Relaxed structures from a DFT study of one Cr atom on free-standing monolayer 1T-ZrS2 with one S vacancy in the upper face

They can include metastable forms and reference structures, such as a clean host or a free molecule. Learned potentials proposed many of the starting structures, and made any amorphous part.

A slab (CrS31Zr16, net moment 2 μB), relaxed in r2SCAN+rVV10:
48
Lattice="14.7135 0 0 -7.3568 12.7423 0 0 0 17" pbc="T T F"
S 5.431 11.633 6.746
S 0.038 2.119 6.868
S 10.871 2.177 6.866
S 7.319 8.329 6.866
S -5.505 11.719 6.868
S 3.765 2.176 6.975
S -1.877 5.287 6.968
S 1.87 5.287 7.006
S 9.148 5.284 7.043
S 3.659 8.444 6.956
S -3.718 8.477 6.969
S -0.012 8.49 6.963
S -1.845 11.722 7.006
S 1.784 11.692 6.956
S 7.31 2.141 7.069
S 5.507 5.263 7.069
Zr 12.786 1.117 8.004
Zr 7.358 10.518 8.004
Zr 1.984 1.147 8.209
Zr 3.65 10.604 8.337
Zr 9.186 1.057 8.442
Zr -0.016 4.264 8.404
Zr -1.853 7.427 8.365
Zr 1.831 7.435 8.406
Zr 5.506 7.43 8.442
Zr -3.674 10.6 8.405
Zr -0.004 10.614 8.406
Zr 5.572 1.05 8.534
Zr 3.693 4.303 8.534
Zr 11.002 4.253 8.462
Zr 9.182 7.405 8.462
Zr 7.343 4.242 8.568
S 12.9 3.029 9.727
S 9.071 9.661 9.727
S 3.553 0 9.825
S 11.131 0.029 9.796
S 1.774 3.08 9.825
S -0.026 6.352 9.838
S -1.87 9.547 9.838
S 1.866 9.574 9.843
S 5.589 9.627 9.796
S 9.233 3.163 9.934
S -3.666 6.38 9.878
S 3.644 6.413 9.928
S 7.354 6.417 9.934
S 0.017 12.695 9.928
S 5.499 3.177 9.986
Cr 5.994 11.958 10.254

A slab (CrS31Zr16, net moment 2 μB), relaxed in r2SCAN+rVV10:
48
Lattice="14.7135 0 0 -7.3568 12.7423 0 0 0 17" pbc="T T F"
S 7.352 8.213 6.829
S -5.404 11.731 6.768
S 5.397 11.73 6.769
S -0.003 2.127 6.997
S -3.687 8.44 7.028
S 3.678 8.441 7.029
S 3.757 2.161 7.063
S 10.949 2.16 7.062
S -1.873 5.27 7.103
S 1.866 5.271 7.107
S -0.003 8.48 7.056
S -1.793 11.738 7.057
S 1.787 11.738 7.054
S 7.352 2.143 7.201
S 5.527 5.247 7.165
S 9.179 5.248 7.169
Zr 7.354 10.511 7.725
Zr 1.906 1.071 8.286
Zr 12.802 1.071 8.282
Zr -3.65 10.587 8.362
Zr 3.647 10.591 8.365
Zr -0.002 4.221 8.528
Zr -1.839 7.399 8.496
Zr 1.839 7.399 8.497
Zr 5.525 7.424 8.505
Zr 9.182 7.422 8.504
Zr -0.001 10.588 8.504
Zr 5.53 1.041 8.608
Zr 9.178 1.044 8.608
Zr 3.688 4.252 8.614
Zr 11.022 4.251 8.615
Zr 7.353 4.237 8.688
S 5.696 9.749 9.687
S 9.019 9.749 9.686
S 1.791 3.039 9.921
S 12.917 3.038 9.917
S -0.003 6.346 9.949
S -1.897 9.565 9.899
S 1.893 9.566 9.897
S -3.814 12.678 9.872
S 3.812 12.679 9.87
S -3.69 6.403 9.998
S 3.683 6.403 10.001
S 7.355 6.438 10.007
S -0.004 12.679 10.031
S 5.492 3.149 10.077
S 9.217 3.149 10.08
Cr 7.369 11.758 10.232

A slab (CrS31Zr16, net moment 2 μB), relaxed in r2SCAN+rVV10:
48
Lattice="14.7135 0 0 -7.3568 12.7423 0 0 0 17" pbc="T T F"
S -5.475 11.655 6.745
S -0.079 2.14 6.86
S 3.799 2.202 6.857
S 7.35 8.352 6.857
S -3.701 8.467 6.949
S -1.826 11.714 6.949
S 5.463 11.741 6.861
S 10.905 2.199 6.963
S -1.914 5.309 6.998
S 1.835 5.31 6.961
S 5.525 5.305 7.034
S -0.032 8.513 6.956
S 3.675 8.498 6.961
S 1.802 11.745 6.998
S 7.362 2.165 7.061
S 9.163 5.284 7.062
Zr 1.887 1.142 8
Zr 7.311 10.537 8
Zr 12.685 1.171 8.199
Zr -3.692 10.627 8.33
Zr 5.488 1.081 8.43
Zr -0.027 4.287 8.392
Zr 9.164 7.449 8.43
Zr -1.873 7.457 8.4
Zr 1.808 7.451 8.361
Zr -0.038 10.636 8.401
Zr 3.631 10.622 8.393
Zr 9.1 1.071 8.527
Zr 3.67 4.277 8.453
Zr 10.98 4.325 8.527
Zr 5.487 7.425 8.453
Zr 7.329 4.263 8.563
S 1.771 3.054 9.72
S 5.597 9.681 9.72
S 11.12 0.022 9.816
S 3.543 0.052 9.789
S 12.897 3.102 9.816
S -0.017 6.372 9.832
S -1.909 9.597 9.837
S 1.83 9.571 9.832
S 9.083 9.648 9.789
S 5.439 3.184 9.926
S -3.687 6.434 9.921
S 3.624 6.402 9.872
S 7.319 6.44 9.925
S -0.059 12.719 9.921
S 9.172 3.199 9.979
Cr -6.022 11.972 10.255

A slab (CrS31Zr16), relaxed in r2SCAN+rVV10:
48
Lattice="14.7135 0 0 -7.3568 12.7423 0 0 0 17" pbc="T T F"
Cr 5.498 9.492 6.59
S 3.851 2.22 7.323
S 10.873 2.191 7.287
S 7.386 8.332 7.282
S 0.008 2.058 7.433
S -1.864 5.319 7.441
S 1.863 5.298 7.447
S 3.604 8.446 7.365
S -3.682 8.503 7.445
S -0.01 8.49 7.437
S 1.845 11.681 7.448
S 5.575 11.69 7.359
S 7.348 2.136 7.497
S 5.534 5.302 7.473
S 9.173 5.272 7.459
S -5.614 11.703 7.519
S -1.843 11.703 7.48
Zr 2.105 1.233 8.584
Zr 12.616 1.2 8.558
Zr 7.355 10.314 8.748
Zr 0.001 4.275 8.846
Zr 9.141 1.041 8.921
Zr 10.989 4.35 8.939
Zr -1.844 7.443 8.895
Zr 1.856 7.45 8.907
Zr 5.49 7.43 8.908
Zr 9.165 7.424 8.908
Zr -3.686 10.595 8.891
Zr 0.023 10.573 8.859
Zr 3.726 10.596 8.878
Zr 5.596 1.045 8.965
Zr 7.359 4.283 9
Zr 3.715 4.362 8.96
S 11.128 0.056 10.242
S 1.831 3.088 10.246
S 12.865 3.068 10.215
S 3.588 0.068 10.259
S -0.009 6.335 10.326
S -1.851 9.567 10.334
S 1.843 9.578 10.336
S 9.171 9.564 10.332
S 5.499 3.182 10.383
S 9.217 3.168 10.364
S -3.672 6.383 10.377
S 3.653 6.384 10.41
S 7.344 6.376 10.395
S 5.559 9.598 10.372
S 0.018 12.72 10.384

A slab (CrS31Zr16, net moment 2 μB), relaxed in r2SCAN+rVV10:
48
Lattice="14.7135 0 0 -7.3568 12.7423 0 0 0 17" pbc="T T F"
S 0.015 2.11 6.838
S 10.849 2.221 6.828
S 7.345 8.292 6.827
S -5.521 11.701 6.84
S 5.502 11.672 6.84
S 3.792 2.19 6.897
S -1.889 5.297 6.935
S -3.717 8.465 6.936
S -0.004 8.497 6.946
S 3.677 8.463 6.93
S 1.805 11.698 6.936
S 7.319 2.157 7.023
S 1.879 5.303 6.967
S 5.524 5.264 7.03
S 9.157 5.291 7.029
S -1.827 11.72 6.97
Zr 12.707 1.185 7.987
Zr 7.382 10.418 7.988
Zr 2.021 1.166 8.124
Zr -1.85 7.429 8.345
Zr 3.61 10.584 8.34
Zr 9.156 1.072 8.427
Zr -0.022 4.264 8.352
Zr 1.82 7.421 8.375
Zr 5.502 7.397 8.422
Zr -3.674 10.598 8.361
Zr -0.02 10.617 8.382
Zr 5.58 1.054 8.495
Zr 7.348 4.241 8.54
Zr 3.696 4.304 8.493
Zr 10.992 4.273 8.459
Zr 9.198 7.386 8.461
S 12.902 3.05 9.712
S 9.09 9.65 9.715
S 3.54 0.007 9.767
S 11.115 0.039 9.77
S 1.772 3.067 9.761
S -0.025 6.344 9.818
S -1.876 9.549 9.819
S 1.85 9.563 9.824
S 5.589 9.608 9.763
S 5.485 3.17 9.94
S 9.215 3.159 9.932
S -3.671 6.377 9.881
S 3.633 6.39 9.899
S 7.338 6.405 9.931
S -0.009 12.692 9.904
Cr 5.959 11.939 10.173

A slab (CrS31Zr16), relaxed in r2SCAN+rVV10:
48
Lattice="14.7135 0 0 -7.3568 12.7423 0 0 0 17" pbc="T T F"
S -1.811 5.26 6.615
S 1.87 5.26 6.633
S 5.568 5.288 6.618
S 0.025 8.488 6.614
S 3.713 8.487 6.603
S 5.612 11.643 6.633
S 1.875 11.687 6.588
S 7.359 2.091 6.671
S 11.093 2.108 6.663
S 9.237 5.302 6.663
S 7.39 8.499 6.665
S -3.627 8.584 6.739
S -1.891 11.616 6.749
S 0.132 2.05 6.757
S 3.607 2.052 6.781
Zr -1.776 7.335 8.033
Zr 1.908 7.427 7.998
Zr 0.154 10.622 8.037
Zr 9.254 1.034 8.092
Zr 12.915 0.992 8.122
Zr 5.577 1.052 8.148
Zr 7.4 4.234 8.101
Zr 11.044 4.184 8.141
Zr -0.007 4.264 8.079
Zr 3.781 4.318 8.057
Zr 5.533 7.433 8.089
Zr 9.209 7.404 8.107
Zr 3.697 10.618 8.091
Zr 7.132 10.443 8.253
Zr 1.867 1.333 8.44
Zr -3.36 10.451 8.412
S -3.623 6.364 9.52
S 0.044 6.363 9.502
S 3.672 6.351 9.537
S 1.878 9.517 9.526
S -5.507 9.627 9.482
S 10.993 0.018 9.634
S -1.799 3.159 9.553
S 5.551 3.189 9.555
S 9.223 3.17 9.561
S 7.4 6.356 9.552
S -7.284 12.675 9.64
S -3.696 12.68 9.563
S 0.038 12.694 9.55
S 1.854 3.337 9.71
S -1.633 9.433 9.675
S 5.427 9.429 9.717
Cr 5.488 11.642 10.412

A slab (CrS31Zr16, net moment 4 μB), relaxed in r2SCAN+rVV10:
48
Lattice="14.7135 0 0 -7.3568 12.7423 0 0 0 17" pbc="T T F"
S 0.077 2.266 6.65
S -5.263 11.726 6.779
S 5.1 11.762 6.844
S 10.875 2.158 6.883
S 7.109 2.304 6.928
S 3.683 2.235 6.966
S -1.939 5.342 6.958
S 1.815 5.343 7.004
S 3.649 8.338 7.007
S -0.062 8.509 7.018
S -1.894 11.721 7.043
S 5.431 5.402 7.137
S 9.051 5.418 7.126
S -3.831 8.488 7.1
S 1.843 11.719 7.118
Cr 7.286 11.272 7.362
S 7.262 8.904 7.631
Zr 13.002 1.268 7.887
Zr 1.876 1.075 8.235
Zr 8.837 1.274 8.174
Zr 3.607 10.326 8.308
Zr -0.038 4.313 8.375
Zr 10.956 4.251 8.418
Zr -1.891 7.45 8.398
Zr 5.38 1.11 8.538
Zr 3.589 4.24 8.545
Zr 1.69 7.38 8.517
Zr -3.687 10.64 8.499
Zr -0.085 10.657 8.47
Zr 7.2 4.383 8.642
Zr 5.363 7.325 8.743
Zr 9.227 7.392 8.68
S 7.181 12.575 9.382
S 12.817 2.989 9.682
S 7.356 0.084 9.84
S 1.697 3.098 9.824
Zr 7.294 10.117 9.825
S 3.5 0.026 9.898
S 9.163 3.091 9.855
S -0.112 6.299 9.935
S -1.838 9.548 9.911
S 1.764 9.581 9.866
S 5.394 3.182 10.03
S 11.07 6.28 9.964
S 3.489 6.327 10.057
S 7.317 6.457 10.14
S -5.153 9.415 10.35
S 4.989 9.498 10.316

A slab (CrS31Zr16), relaxed in r2SCAN+rVV10:
48
Lattice="14.7135 0 0 -7.3568 12.7423 0 0 0 17" pbc="T T F"
Cr 14.7 0.018 6.588
S 0.047 2.231 7.283
S 7.107 2.228 7.326
S 3.62 8.322 7.289
S -1.926 5.303 7.447
S -3.749 8.491 7.439
S -0.077 8.471 7.444
S 7.273 8.5 7.447
S -5.518 11.642 7.366
S -1.921 11.709 7.449
S 1.813 11.723 7.434
S 5.401 11.728 7.36
S 10.982 2.033 7.518
S 3.597 2.143 7.474
S 1.803 5.309 7.462
S 5.431 5.297 7.498
S 9.097 5.296 7.481
Zr 8.834 1.209 8.587
Zr 3.608 10.327 8.558
Zr 13.055 1.217 8.748
Zr -0.103 10.608 8.849
Zr 1.777 1.042 8.909
Zr -0.058 4.226 8.91
Zr 10.979 4.256 8.894
Zr 1.693 7.342 8.942
Zr -1.926 7.426 8.898
Zr 5.481 7.396 8.922
Zr 9.144 7.476 8.859
Zr -3.781 10.626 8.908
Zr 7.273 10.668 8.877
Zr 5.321 1.038 8.963
Zr 3.566 4.233 9.002
Zr 7.251 4.325 8.968
S 7.366 0.043 10.25
S 1.867 9.608 10.217
S 5.342 9.611 10.242
S 9.102 3.075 10.261
S 12.799 3.161 10.335
S 10.951 6.358 10.337
S -1.884 9.569 10.328
S 9.095 9.552 10.337
S 14.576 0.017 10.366
S 1.761 3.174 10.397
S 5.449 3.173 10.386
S -0.094 6.372 10.381
S 3.603 6.4 10.366
S 7.286 6.4 10.385
S -3.758 12.715 10.412

A slab (CrS31Zr16), relaxed in r2SCAN+rVV10:
48
Lattice="14.7135 0 0 -7.3568 12.7423 0 0 0 17" pbc="T T F"
Cr 14.712 0.001 6.721
S -0.002 2.221 7.183
S 3.773 2.181 7.247
S 10.937 2.18 7.247
S 7.354 8.385 7.247
S -5.436 11.633 7.183
S 5.432 11.633 7.183
S 7.354 2.148 7.409
S -1.876 5.33 7.357
S 1.872 5.33 7.359
S 5.534 5.3 7.41
S 9.175 5.3 7.409
S -3.681 8.456 7.358
S -0.002 8.496 7.371
S 3.677 8.456 7.359
S -1.807 11.702 7.358
S 1.803 11.702 7.357
Zr 1.981 1.146 8.528
Zr 12.729 1.145 8.528
Zr 7.354 10.454 8.529
Zr -0.002 4.209 8.739
Zr -3.714 10.639 8.739
Zr 3.71 10.639 8.739
Zr 5.543 1.036 8.832
Zr 9.166 1.036 8.832
Zr 3.666 4.285 8.834
Zr 11.042 4.285 8.832
Zr -1.827 7.442 8.822
Zr 1.822 7.443 8.823
Zr 5.478 7.424 8.834
Zr 9.231 7.424 8.832
Zr -0.002 10.604 8.823
Zr 7.355 4.249 8.915
S 3.583 0.045 10.171
S 11.127 0.046 10.171
S 1.828 3.083 10.171
S 12.881 3.083 10.171
S -0.003 6.331 10.233
S -1.877 9.578 10.233
S 1.873 9.579 10.233
S 5.6 9.617 10.172
S 9.109 9.617 10.171
S 5.489 3.171 10.279
S 9.221 3.171 10.278
S -3.678 6.374 10.278
S 3.673 6.374 10.279
S 7.355 6.403 10.279
S -0.002 12.741 10.278

A slab (CrS31Zr16, net moment 2 μB), relaxed in r2SCAN+rVV10:
48
Lattice="14.7135 0 0 -7.3568 12.7423 0 0 0 17" pbc="T T F"
S 3.752 8.055 6.744
S 1.493 11.967 6.744
S 0.036 8.518 7.014
S 3.792 2.192 7.097
S 7.311 2.188 7.146
S 10.955 2.188 7.086
S 1.854 5.201 7.123
S 5.548 5.241 7.146
S -1.811 5.282 7.117
S 9.176 5.3 7.142
S 7.37 8.397 7.086
S -3.69 8.536 7.117
S -1.928 11.752 7.123
Zr 3.266 10.383 7.248
S -0.048 1.984 7.335
S -5.665 11.712 7.335
S 5.418 11.625 7.615
Zr 1.85 7.347 8.419
Zr -0.071 10.675 8.419
Zr 2.11 1.221 8.46
Zr -1.795 7.461 8.465
Zr 9.092 1.153 8.62
Zr 12.575 1.297 8.582
Zr 0.015 4.254 8.629
Zr 11.016 4.373 8.599
Zr 5.543 7.301 8.62
Zr 9.293 7.357 8.599
Zr 7.409 10.246 8.582
Zr -3.667 10.632 8.629
Zr 5.602 1.116 8.685
Zr 3.765 4.297 8.684
Zr 7.363 4.253 8.663
S 2.241 9.791 9.462
Cr 4.309 10.985 9.689
S 0.055 6.436 9.967
S 3.608 6.462 10.018
S -1.757 9.576 9.967
S 0.041 12.64 10.018
S 3.635 0.035 10.063
S 1.846 3.135 10.062
S -1.847 3.246 10.08
S 5.529 3.195 10.146
S 9.206 3.232 10.07
S -3.588 6.426 10.063
S 7.4 6.36 10.07
S -5.471 9.523 10.08
S 10.963 0.338 10.256
S 5.772 9.328 10.256

A slab (CrS31Zr16, net moment 4 μB), relaxed in r2SCAN+rVV10:
48
Lattice="14.7135 0 0 -7.3568 12.7423 0 0 0 17" pbc="T T F"
S 10.876 2.266 6.65
S 1.502 11.726 6.778
S 5.852 11.762 6.843
S 0.078 2.158 6.883
S 3.844 2.304 6.929
S 7.269 2.235 6.966
S -1.822 5.342 6.958
S 9.138 5.343 7.004
S 7.304 8.338 7.007
S -3.699 8.509 7.018
S -1.867 11.721 7.043
S 1.902 5.418 7.126
S 5.521 5.402 7.137
S 0.07 8.488 7.1
S -5.604 11.719 7.118
Cr 3.666 11.272 7.361
S 3.691 8.904 7.631
Zr 12.664 1.268 7.887
Zr 9.077 1.075 8.235
Zr 2.116 1.273 8.174
Zr 7.345 10.326 8.307
Zr -0.003 4.251 8.418
Zr 10.991 4.313 8.376
Zr -1.87 7.45 8.398
Zr 5.573 1.11 8.538
Zr 7.363 4.24 8.545
Zr 9.262 7.38 8.517
Zr -0.074 10.64 8.499
Zr -3.676 10.657 8.47
Zr 3.753 4.383 8.642
Zr 5.59 7.325 8.743
Zr 1.726 7.392 8.68
S 3.771 12.575 9.381
S 12.85 2.989 9.681
S 3.597 0.084 9.84
S 9.256 3.098 9.824
Zr 3.658 10.117 9.824
S 7.453 0.026 9.898
S 1.79 3.091 9.855
S 11.064 6.299 9.935
S -1.923 9.548 9.91
S -5.525 9.582 9.866
S 5.559 3.182 10.03
S -0.117 6.28 9.963
S 7.463 6.327 10.057
S 3.636 6.457 10.14
S 1.392 9.415 10.35
S 5.964 9.498 10.316

A slab (CrS31Zr16), relaxed in r2SCAN+rVV10:
48
Lattice="14.7135 0 0 -7.3568 12.7423 0 0 0 17" pbc="T T F"
Cr 10.966 0.018 6.589
S 3.845 2.227 7.325
S 10.906 2.232 7.282
S 7.333 8.323 7.289
S -1.836 5.303 7.448
S -3.684 8.471 7.445
S -0.012 8.491 7.439
S 3.68 8.501 7.446
S 1.758 11.642 7.366
S -5.574 11.723 7.436
S -1.841 11.708 7.45
S 5.552 11.728 7.36
S -0.029 2.033 7.518
S 7.356 2.143 7.474
S 1.855 5.296 7.48
S 5.523 5.297 7.497
S 9.151 5.31 7.463
Zr 2.119 1.209 8.588
Zr 7.345 10.327 8.56
Zr 12.61 1.217 8.748
Zr 9.176 1.042 8.909
Zr 11.011 4.226 8.911
Zr -0.026 4.255 8.893
Zr 9.26 7.342 8.943
Zr -1.835 7.426 8.899
Zr 5.471 7.396 8.92
Zr 1.809 7.475 8.858
Zr -3.658 10.608 8.852
Zr 0.02 10.626 8.907
Zr 3.679 10.668 8.878
Zr 5.633 1.039 8.963
Zr 7.387 4.233 9.002
Zr 3.702 4.325 8.966
S 5.61 9.61 10.243
S 9.086 9.608 10.219
S 3.587 0.044 10.251
S 1.852 3.076 10.261
S 12.868 3.161 10.335
S 0.002 6.358 10.337
S -1.877 9.569 10.329
S 1.858 9.551 10.336
S 11.09 0.017 10.366
S 5.503 3.173 10.385
S 9.192 3.173 10.397
S -3.667 6.372 10.382
S 3.667 6.4 10.384
S 7.348 6.4 10.366
S -0.003 12.715 10.411

A slab (CrS31Zr16), relaxed in r2SCAN+rVV10:
48
Lattice="14.7135 0 0 -7.3568 12.7423 0 0 0 17" pbc="T T F"
Cr 12.834 1.097 6.386
S 3.837 2.238 7.439
S 7.347 8.318 7.439
S -3.677 8.467 7.548
S -5.582 11.729 7.548
S -1.804 11.71 7.548
S 7.396 2.147 7.62
S 10.99 2.161 7.583
S -1.843 5.279 7.618
S 1.849 5.305 7.608
S 5.546 5.305 7.633
S 9.205 5.281 7.62
S 0.011 8.5 7.565
S 3.697 8.506 7.608
S 1.874 11.716 7.617
S -0.075 2.055 7.679
S 5.55 11.797 7.679
Zr 2.126 1.206 8.724
Zr 7.386 10.316 8.724
Zr -3.656 10.617 8.943
Zr -1.824 7.448 9.007
Zr 1.834 7.448 9.015
Zr 0.004 10.615 9.007
Zr 5.623 1.061 9.068
Zr 9.139 1.054 9.14
Zr 7.382 4.244 9.133
Zr 0.008 4.297 9.08
Zr 3.715 4.317 9.085
Zr 11.024 4.318 9.14
Zr 5.486 7.384 9.085
Zr 9.259 7.359 9.068
Zr 3.65 10.604 9.08
Zr 12.607 1.228 9.2
S 3.597 0.042 10.367
S 1.855 3.067 10.403
S -1.872 9.587 10.435
S 5.638 9.62 10.403
S 9.13 9.623 10.367
S 5.51 3.175 10.525
S -3.644 6.429 10.547
S -0.001 6.395 10.498
S 3.666 6.39 10.538
S 7.372 6.401 10.525
S 1.828 9.563 10.498
S -0.023 12.701 10.547
S -1.81 3.232 10.614
S 9.207 3.191 10.568
S 3.663 12.711 10.614

A slab (CrS31Zr16), relaxed in r2SCAN+rVV10:
48
Lattice="14.7135 0 0 -7.3568 12.7423 0 0 0 17" pbc="T T F"
Cr 0.015 0.015 6.589
S -1.966 5.458 7.288
S 5.724 5.486 7.323
S -5.455 11.598 7.282
S 0.092 2.213 7.361
S 11.076 2.205 7.447
S 1.881 5.323 7.434
S 0.01 8.585 7.443
S 3.736 8.564 7.448
S 5.477 11.713 7.366
S -1.808 11.77 7.447
S 1.864 11.756 7.438
S 3.618 2.228 7.518
S 7.387 2.227 7.479
S 9.222 5.403 7.496
S -3.667 8.539 7.461
S 7.407 8.568 7.473
Zr -0.224 4.468 8.56
Zr 3.98 4.5 8.586
Zr 1.876 0.839 8.749
Zr 1.875 7.54 8.848
Zr 5.546 1.119 8.892
Zr 9.251 1.098 8.857
Zr 12.952 1.122 8.88
Zr 11.014 4.31 8.92
Zr -1.852 7.618 8.941
Zr -3.675 10.692 8.91
Zr 0.03 10.71 8.896
Zr 3.728 10.715 8.907
Zr 7.363 10.694 8.909
Zr 7.47 4.313 8.965
Zr 9.232 7.55 9
Zr 5.589 7.628 8.962
S -1.713 3.323 10.243
S 0.024 6.335 10.218
S 3.704 6.354 10.249
S 3.689 0.09 10.335
S 7.38 0.092 10.336
S 11.073 0.102 10.336
S 5.463 3.335 10.26
S 1.864 9.601 10.327
S 0.075 0.122 10.367
S 9.249 3.245 10.383
S -3.623 6.434 10.365
S 7.373 6.449 10.384
S -5.496 9.642 10.396
S -1.798 9.65 10.38
S 5.525 9.65 10.411

A slab (CrS31Zr16), relaxed in r2SCAN+rVV10:
48
Lattice="14.7135 0 0 -7.3568 12.7423 0 0 0 17" pbc="T T F"
Cr 7.332 12.717 6.619
S 3.835 2.201 7.243
S 10.834 2.201 7.246
S 7.335 8.262 7.244
S -0.024 2.144 7.308
S -5.501 11.632 7.304
S 5.454 11.632 7.308
S -1.887 5.299 7.427
S 1.841 5.3 7.426
S -3.699 8.438 7.424
S 3.655 8.44 7.426
S -0.022 8.469 7.424
S -1.834 11.669 7.423
S 1.791 11.669 7.427
S 7.335 2.13 7.477
S 5.523 5.267 7.477
S 9.147 5.268 7.477
Zr 2.09 1.194 8.496
Zr 12.578 1.194 8.5
Zr 7.334 10.278 8.497
Zr -0.021 4.21 8.847
Zr -3.71 10.598 8.842
Zr 3.668 10.599 8.848
Zr 5.56 1.01 8.912
Zr 9.108 1.01 8.914
Zr 3.668 4.292 8.912
Zr 11.003 4.292 8.914
Zr -1.851 7.414 8.87
Zr 1.807 7.414 8.871
Zr 5.44 7.363 8.913
Zr 9.228 7.363 8.913
Zr -0.021 10.581 8.87
Zr 7.335 4.221 9.006
S 3.555 0.042 10.208
S 11.113 0.043 10.213
S 1.826 3.038 10.211
S 12.844 3.039 10.212
S 5.605 9.584 10.211
S 9.065 9.586 10.208
S -0.022 6.314 10.31
S -1.89 9.548 10.308
S 1.844 9.546 10.311
S 5.469 3.144 10.359
S 9.2 3.145 10.361
S 3.647 6.351 10.381
S 7.335 6.376 10.36
S 11.022 6.352 10.381
S -0.023 12.705 10.38

A slab (CrS31Zr16), relaxed in r2SCAN+rVV10:
48
Lattice="14.7135 0 0 -7.3568 12.7423 0 0 0 17" pbc="T T F"
Cr 7.288 10.625 6.439
S 7.104 2.237 7.446
S 0.077 2.206 7.46
S 3.617 8.337 7.462
S 10.968 2.054 7.572
S 3.584 2.163 7.621
S -1.9 5.323 7.55
S 1.775 5.313 7.592
S 5.407 5.322 7.621
S 9.082 5.34 7.576
S -3.791 8.526 7.585
S -0.071 8.491 7.55
S 7.257 8.526 7.62
S -5.623 11.701 7.62
S -1.951 11.714 7.576
S 1.838 11.723 7.574
S 5.431 11.697 7.596
Zr 8.84 1.234 8.715
Zr 13.049 1.251 8.761
Zr 3.573 10.322 8.764
Zr 10.954 4.276 8.971
Zr 9.144 7.431 9.045
Zr -1.93 7.453 8.982
Zr -3.731 10.613 9.043
Zr -0.093 10.624 8.971
Zr 1.825 1.108 9.111
Zr 5.348 1.074 9.087
Zr -0.048 4.336 9.067
Zr 3.587 4.267 9.129
Zr 7.232 4.339 9.087
Zr 1.711 7.38 9.067
Zr 5.441 7.372 9.112
Zr 7.281 10.628 9.312
S 7.37 0.059 10.373
S 9.123 3.095 10.374
S 12.781 3.127 10.396
S 1.814 9.616 10.397
S 14.52 0.114 10.484
S 5.446 3.193 10.535
S 10.972 6.347 10.464
S -0.113 6.402 10.513
S 7.293 6.395 10.544
S -1.879 9.574 10.464
S 5.294 9.618 10.486
S -3.761 12.736 10.543
S 1.729 3.207 10.551
S 3.575 6.405 10.552
S 9.154 9.548 10.561

A slab (CrS31Zr16), relaxed in r2SCAN+rVV10:
48
Lattice="14.7135 0 0 -7.3568 12.7423 0 0 0 17" pbc="T T F"
Cr 3.674 10.629 6.439
S 3.855 2.238 7.448
S 10.884 2.208 7.461
S 7.343 8.34 7.461
S -3.682 8.495 7.55
S -0.008 2.056 7.577
S 7.376 2.165 7.62
S -1.852 5.325 7.55
S 1.877 5.341 7.576
S 5.552 5.324 7.618
S 9.185 5.316 7.59
S 0.037 8.529 7.584
S 3.703 8.529 7.62
S -5.593 11.727 7.577
S -1.804 11.717 7.576
S 1.871 11.704 7.62
S 5.529 11.7 7.598
Zr 2.12 1.237 8.72
Zr 12.624 1.254 8.766
Zr 7.386 10.324 8.765
Zr 0.006 4.278 8.975
Zr 1.817 7.434 9.044
Zr -1.823 7.455 8.981
Zr -3.661 10.627 8.973
Zr -0.022 10.616 9.042
Zr 5.612 1.077 9.087
Zr 9.135 1.111 9.111
Zr 3.729 4.342 9.086
Zr 7.372 4.27 9.126
Zr 11.008 4.338 9.064
Zr 5.518 7.374 9.111
Zr 9.249 7.383 9.065
Zr 3.68 10.631 9.312
S 3.592 0.062 10.376
S 1.839 3.098 10.377
S 12.891 3.13 10.399
S 9.145 9.618 10.398
S 11.153 0.116 10.486
S 5.515 3.196 10.535
S 9.232 3.21 10.549
S -3.64 6.405 10.511
S -0.012 6.351 10.465
S 3.667 6.398 10.544
S -1.874 9.576 10.464
S 5.666 9.619 10.487
S 0.008 12.738 10.542
S 7.385 6.407 10.55
S 1.807 9.55 10.561

A slab (S31Zr16), relaxed in r2SCAN+rVV10:
47
Lattice="14.7135 0 0 -7.3568 12.7423 0 0 0 17" pbc="T T F"
S -1.816 5.281 6.928
S 5.567 5.282 6.927
S 1.876 11.675 6.927
S 7.371 2.091 7.024
S 11.094 2.091 7.025
S 1.875 5.274 6.965
S 9.233 5.315 7.025
S 0.023 8.482 6.965
S 3.728 8.482 6.965
S 0.123 2.049 7.113
S 3.628 2.049 7.112
S -3.645 8.577 7.112
S 7.397 8.577 7.113
S -1.893 11.612 7.112
S 5.645 11.612 7.113
Zr -0.007 4.289 8.412
Zr 3.758 4.29 8.411
Zr -1.77 7.344 8.412
Zr 5.521 7.344 8.412
Zr 1.876 7.413 8.355
Zr 0.113 10.605 8.411
Zr 3.639 10.604 8.412
Zr 5.556 1.043 8.478
Zr 9.233 1.048 8.47
Zr 12.909 1.041 8.48
Zr 7.398 4.225 8.47
Zr 11.067 4.225 8.472
Zr 9.232 7.412 8.479
Zr 1.876 1.36 8.784
Zr -3.365 10.439 8.784
Zr 7.117 10.439 8.785
S -1.8 3.182 9.895
S 5.552 3.181 9.894
S 9.232 3.165 9.918
S -3.627 6.345 9.895
S 7.379 6.344 9.895
S 0.062 6.366 9.863
S 3.689 6.365 9.862
S 1.875 9.507 9.862
S -5.481 9.597 9.908
S -7.267 12.691 9.909
S -3.694 12.691 9.907
S 0.05 12.712 9.894
S 3.701 12.712 9.895
S 1.876 3.358 10.071
S -1.635 9.44 10.072
S 5.387 9.44 10.073
